Relaxed structures from a DFT study of atomic F adsorbed on bare Si0.5Ge0.5(100), with buckled dimers (p(2×2))

They can include metastable forms and reference structures, such as a clean host or a free molecule. Learned potentials proposed many of the starting structures, and made any amorphous part.

A slab (FGe28H16Si28, net moment 1 μB), relaxed in r2SCAN+rVV10 with the first 32 atoms held:
73
Lattice="11.0667 0 0 0 11.0667 0 0 0 27" pbc="T T F"
H 3.598 0.842 5.015
H 9.121 0.841 5.006
H 4.704 1.916 5.021
H 10.257 1.954 5.036
H 0.807 3.582 5.037
H 6.372 3.599 5.017
H 1.93 4.685 5.029
H 7.483 4.721 5.046
H 9.133 6.326 5.044
H 3.584 6.371 5
H 4.724 7.489 5.036
H 10.237 7.505 5.044
H 0.831 9.102 5.049
H 6.342 9.119 5.042
H 1.928 10.234 5.017
H 7.467 10.225 5.018
Ge 2.767 0 5.959
Ge 8.3 0 5.959
Si 0 2.767 5.959
Ge 5.533 2.767 5.959
Ge 2.767 5.533 5.959
Si 8.3 5.533 5.959
Si 0 8.3 5.959
Si 5.533 8.3 5.959
Si 1.383 1.383 7.343
Ge 6.917 1.383 7.343
Si 4.15 4.15 7.343
Ge 9.683 4.15 7.343
Si 1.383 6.917 7.343
Si 6.917 6.917 7.343
Ge 4.15 9.683 7.343
Ge 9.683 9.683 7.343
Si 2.717 2.822 8.672
Si 0.04 5.524 8.704
Ge 5.54 5.524 8.723
Ge 2.774 8.254 8.743
Si 8.244 8.319 8.686
Si 5.539 11.058 8.713
Ge 0.01 0.03 8.765
Ge 8.345 2.724 8.787
Ge 4.099 1.391 9.983
Ge 9.635 6.904 9.984
Si 6.943 4.141 10.055
Si 1.363 4.152 10.131
Si 1.417 9.674 10.052
Si 9.732 1.387 10.232
Ge 4.183 6.905 10.241
Ge 6.886 9.68 10.166
Ge 5.5 2.804 11.384
Si 8.233 5.561 11.365
Ge 11.047 8.317 11.388
Si 2.762 11.05 11.368
Si 0.061 2.759 11.562
Ge 2.735 5.481 11.635
Ge 8.357 11.039 11.628
Si 5.548 8.316 11.652
Ge 9.67 4.243 12.832
Si 1.51 1.356 12.854
Si 7.028 6.907 12.879
Si 4.041 9.717 12.864
Ge 6.912 1.452 12.961
Ge 4.137 4.009 13.013
Ge 1.444 7.075 13.011
Si 9.664 9.53 12.984
Si 0.663 10.386 13.61
Si 4.784 0.699 13.656
Si 10.373 6.355 13.678
Si 5.989 5.139 14.054
Ge 7.761 3.416 14.151
Ge 3.122 2.256 14.526
Ge 8.653 7.874 14.493
Ge 2.38 8.867 14.496
F 5.649 5.562 15.569

A slab (FGe28H16Si28, net moment 1 μB), relaxed in r2SCAN+rVV10 with the first 32 atoms held:
73
Lattice="11.0667 0 0 0 11.0667 0 0 0 27" pbc="T T F"
H 3.598 0.842 5.015
H 9.121 0.841 5.006
H 4.704 1.916 5.021
H 10.257 1.954 5.036
H 0.807 3.582 5.037
H 6.372 3.599 5.017
H 1.93 4.685 5.029
H 7.483 4.721 5.046
H 9.133 6.326 5.044
H 3.584 6.371 5
H 4.724 7.489 5.036
H 10.237 7.505 5.044
H 0.831 9.102 5.049
H 6.342 9.119 5.042
H 1.928 10.234 5.017
H 7.467 10.225 5.018
Ge 2.767 0 5.959
Ge 8.3 0 5.959
Si 0 2.767 5.959
Ge 5.533 2.767 5.959
Ge 2.767 5.533 5.959
Si 8.3 5.533 5.959
Si 0 8.3 5.959
Si 5.533 8.3 5.959
Si 1.383 1.383 7.343
Ge 6.917 1.383 7.343
Si 4.15 4.15 7.343
Ge 9.683 4.15 7.343
Si 1.383 6.917 7.343
Si 6.917 6.917 7.343
Ge 4.15 9.683 7.343
Ge 9.683 9.683 7.343
Si 2.714 2.82 8.67
Si 0.04 5.526 8.703
Ge 5.544 5.521 8.72
Ge 2.769 8.261 8.74
Si 8.239 8.326 8.689
Si 5.543 11.056 8.718
Ge 0.009 0.031 8.765
Ge 8.342 2.723 8.789
Ge 4.106 1.405 9.98
Ge 9.644 6.922 9.977
Si 1.352 4.136 10.129
Si 6.95 4.154 10.06
Si 1.427 9.691 10.058
Si 9.72 1.371 10.232
Ge 4.186 6.907 10.22
Ge 6.89 9.681 10.187
Ge 5.575 2.742 11.387
Si 8.282 5.549 11.364
Ge 11.064 8.322 11.387
Si 2.812 11.039 11.367
Si 0.021 2.77 11.561
Ge 2.717 5.502 11.6
Si 5.531 8.298 11.653
Ge 8.342 11.058 11.664
Si 1.428 1.289 12.8
Ge 9.589 4.171 12.884
Si 7.038 6.903 12.873
Si 4.048 9.713 12.873
Ge 6.92 1.5 13.002
Ge 4.141 4.059 12.978
Ge 1.422 7.052 13.009
Si 9.648 9.508 12.984
Si 0.663 10.302 13.624
Si 6.266 4.844 13.657
Si 10.368 6.27 13.667
Si 5.072 0.398 14.057
Ge 3.276 2.085 14.14
Ge 7.897 3.252 14.538
Ge 8.675 7.829 14.495
Ge 2.401 8.817 14.496
F 5.423 11.037 15.569

A slab (FGe28H16Si28, net moment 1 μB), relaxed in r2SCAN+rVV10 with the first 32 atoms held:
73
Lattice="11.0667 0 0 0 11.0667 0 0 0 27" pbc="T T F"
H 3.598 0.842 5.015
H 9.121 0.841 5.006
H 4.704 1.916 5.021
H 10.257 1.954 5.036
H 0.807 3.582 5.037
H 6.372 3.599 5.017
H 1.93 4.685 5.029
H 7.483 4.721 5.046
H 9.133 6.326 5.044
H 3.584 6.371 5
H 4.724 7.489 5.036
H 10.237 7.505 5.044
H 0.831 9.102 5.049
H 6.342 9.119 5.042
H 1.928 10.234 5.017
H 7.467 10.225 5.018
Ge 2.767 0 5.959
Ge 8.3 0 5.959
Si 0 2.767 5.959
Ge 5.533 2.767 5.959
Ge 2.767 5.533 5.959
Si 8.3 5.533 5.959
Si 0 8.3 5.959
Si 5.533 8.3 5.959
Si 1.383 1.383 7.343
Ge 6.917 1.383 7.343
Si 4.15 4.15 7.343
Ge 9.683 4.15 7.343
Si 1.383 6.917 7.343
Si 6.917 6.917 7.343
Ge 4.15 9.683 7.343
Ge 9.683 9.683 7.343
Si 2.708 2.828 8.673
Si 0.045 5.52 8.702
Ge 5.547 5.517 8.725
Ge 2.765 8.26 8.742
Si 8.247 8.316 8.685
Si 5.537 11.064 8.719
Ge 0.007 0.034 8.76
Ge 8.347 2.723 8.787
Ge 4.098 1.414 9.986
Ge 9.653 6.915 9.974
Si 1.35 4.139 10.145
Si 6.963 4.152 10.065
Si 1.415 9.692 10.053
Si 9.736 1.385 10.23
Ge 4.17 6.89 10.222
Ge 6.888 9.675 10.167
Ge 5.551 2.777 11.406
Si 8.327 5.523 11.364
Ge 0.024 8.287 11.376
Si 2.773 11.059 11.366
Si 0.033 2.758 11.588
Ge 2.723 5.494 11.631
Si 5.52 8.309 11.625
Ge 8.33 11.063 11.627
Si 6.956 6.829 12.817
Si 1.501 1.347 12.852
Ge 9.602 4.173 12.891
Si 9.71 9.581 12.924
Si 4.032 9.707 12.862
Ge 6.96 1.498 13.027
Ge 4.065 3.983 13.041
Ge 1.384 7.052 12.987
Si 4.84 0.668 13.649
Si 0.723 10.359 13.614
Si 6.199 4.771 13.663
Si 10.606 5.995 14.078
Ge 8.819 7.685 14.098
Ge 3.131 2.191 14.533
Ge 7.911 3.256 14.547
Ge 2.391 8.809 14.492
F 10.942 5.592 15.599
